Relaxed structures: Zn0.4375Cd0.5625Se/Cd0.3125Mg0.6875S0.0625Se0.9375 on Zn0.3125Cd0.6875Se(001)

Each layer is strained to the substrate's lattice, and an alloy is one quasirandom cell.

Bulk Zn0.4375Cd0.5625Se, strained in its (001) plane (9 Cd, 16 Se and 7 Zn atoms), relaxed in r2SCAN+rVV10:
32
Lattice="8.4414 0 0 0 8.4414 0 0 0 11.6344" pbc="T T T"
Zn 0.045 0.043 0.655
Cd 4.179 0.042 0.673
Zn 0.042 4.175 0.666
Cd 4.175 4.168 0.67
Se 6.447 0.002 2.011
Se 6.448 4.22 2.041
Se 1.994 0.115 2.145
Se 1.985 4.097 2.176
Zn 2.042 2.086 3.602
Cd 6.387 2.094 3.61
Cd 2.049 6.342 3.596
Cd 6.398 6.348 3.602
Se 4.097 2.106 4.954
Se 0.118 1.998 5.123
Se 4.223 6.33 5.089
Se 0.004 6.454 5.257
Zn 0.046 0.049 6.628
Cd 4.176 0.045 6.618
Cd 0.038 4.184 6.597
Cd 4.164 4.172 6.604
Se 6.448 0.125 8.005
Se 1.992 0.002 8.137
Se 6.334 4.109 8.103
Se 2.088 4.224 8.232
Zn 2.053 2.09 9.486
Zn 6.401 2.09 9.476
Zn 2.047 6.355 9.498
Cd 6.407 6.363 9.488
Se 4.227 2.093 10.677
Se 4.11 6.337 10.805
Se 0.007 2.109 10.899
Se 0.126 6.33 11.03

Bulk Cd0.3125Mg0.6875S0.0625Se0.9375, strained in its (001) plane (5 Cd, 11 Mg, 1 S and 15 Se atoms), relaxed in r2SCAN+rVV10:
32
Lattice="8.4414 0 0 0 8.4414 0 0 0 11.9459" pbc="T T T"
Mg 4.198 0.003 0.675
Cd 0.017 4.221 0.705
Mg 4.205 4.238 0.687
Mg 0.002 8.434 0.709
Se 6.319 -0.001 2.129
Se 6.278 4.224 2.19
Se 2.168 4.267 2.24
Se 2.107 8.381 2.188
Cd 2.108 2.095 3.742
Cd 6.343 2.092 3.735
Cd 6.344 6.353 3.747
Mg 2.11 6.331 3.754
Se 4.232 2.06 5.312
Se 8.437 2.13 5.339
Se 0.049 6.325 5.293
Se 4.182 6.365 5.266
Cd 4.265 4.226 6.821
Mg 8.361 4.244 6.802
Mg 0.014 8.437 6.754
Mg 4.227 8.418 6.782
Se 2.117 0 8.233
Se 6.343 8.437 8.227
Se 2.041 4.222 8.268
S 6.383 4.225 8.278
Mg 6.331 2.163 9.647
Mg 6.331 6.279 9.648
Mg 2.113 2.106 9.704
Mg 2.111 6.336 9.702
Se 8.432 2.056 11.133
Se 4.233 6.33 11.146
Se 8.429 6.38 11.124
Se 4.232 2.128 11.158

A superlattice of the two layers (23 Cd, 15 Mg, 1 S, 47 Se and 10 Zn atoms), relaxed in r2SCAN:
96
Lattice="8.4414 0 0 0 8.4414 0 0 0 35.3821" pbc="T T T"
Zn 0.033 0.011 0.67
Zn 0.032 4.201 0.68
Cd 4.182 4.212 0.74
Cd 4.185 8.44 0.708
Se 6.451 8.432 2.045
Se 6.461 4.23 2.087
Se 1.987 0.095 2.158
Se 1.97 4.117 2.202
Zn 2.036 2.084 3.6
Cd 6.386 2.091 3.628
Cd 2.045 6.345 3.639
Cd 6.405 6.351 3.646
Se 4.089 2.105 4.963
Se 0.122 1.995 5.136
Se 4.223 6.331 5.121
Se 0.006 6.454 5.298
Zn 0.049 0.055 6.649
Cd 4.175 0.05 6.635
Cd 0.037 4.176 6.615
Cd 4.162 4.166 6.623
Se 6.45 0.128 8.019
Se 6.334 4.109 8.121
Se 1.991 0.005 8.154
Se 2.087 4.224 8.251
Zn 2.052 2.091 9.498
Zn 6.406 2.09 9.489
Zn 2.044 6.358 9.513
Cd 6.413 6.367 9.5
Se 4.228 2.082 10.676
Se 4.111 6.347 10.81
Se 0.009 2.106 10.916
Se 0.127 6.335 11.054
Zn 0.047 0.048 12.317
Cd 4.18 0.045 12.321
Zn 0.045 4.172 12.313
Cd 4.178 4.166 12.279
Se 6.442 0.012 13.67
Se 6.433 4.207 13.664
Se 2.005 0.129 13.807
Se 2.009 4.085 13.8
Cd 2.086 6.325 15.207
Cd 6.358 6.329 15.221
Zn 2.079 2.105 15.266
Cd 6.35 2.109 15.265
Se 0.111 2.059 16.734
Se 4.1 2.107 16.693
Se 4.217 6.331 16.769
Se 0.004 6.386 16.81
Mg 4.171 0.014 18.199
Mg 4.182 4.204 18.188
Mg 0.035 0.02 18.269
Cd 0.034 4.2 18.264
Se 6.311 0.022 19.615
Se 6.255 4.204 19.68
Se 2.119 8.383 19.742
Se 2.187 4.268 19.783
Cd 6.333 2.092 21.249
Cd 6.331 6.355 21.219
Cd 2.106 2.098 21.277
Mg 2.103 6.332 21.278
Se 4.234 2.066 22.829
Se 0.027 6.319 22.786
Se 4.184 6.376 22.76
Se 8.424 2.126 22.852
Mg 8.438 8.427 24.248
Cd 4.265 4.24 24.314
Mg 8.365 4.24 24.298
Mg 4.227 8.422 24.271
Se 2.113 0 25.697
Se 6.332 8.437 25.706
Se 2.042 4.224 25.754
S 6.384 4.227 25.758
Mg 6.323 2.161 27.107
Mg 6.321 6.282 27.107
Mg 2.123 2.097 27.165
Mg 2.123 6.347 27.164
Se 8.427 6.395 28.541
Se 4.236 2.117 28.619
Se 8.43 2.052 28.559
Se 4.237 6.326 28.603
Cd 0.013 4.231 30.044
Mg 4.217 4.23 30.078
Mg 4.226 8.434 30.076
Mg 8.437 8.435 30.066
Se 2.096 8.371 31.521
Se 6.346 8.42 31.518
Se 6.301 4.241 31.556
Se 2.15 4.284 31.581
Cd 2.068 2.091 33.045
Cd 6.391 2.1 33.078
Mg 2.068 6.342 33.089
Cd 6.394 6.341 33.158
Se 4.219 2.113 34.547
Se 4.15 6.32 34.544
Se 0.019 2.109 34.72
Se 0.088 6.327 34.733
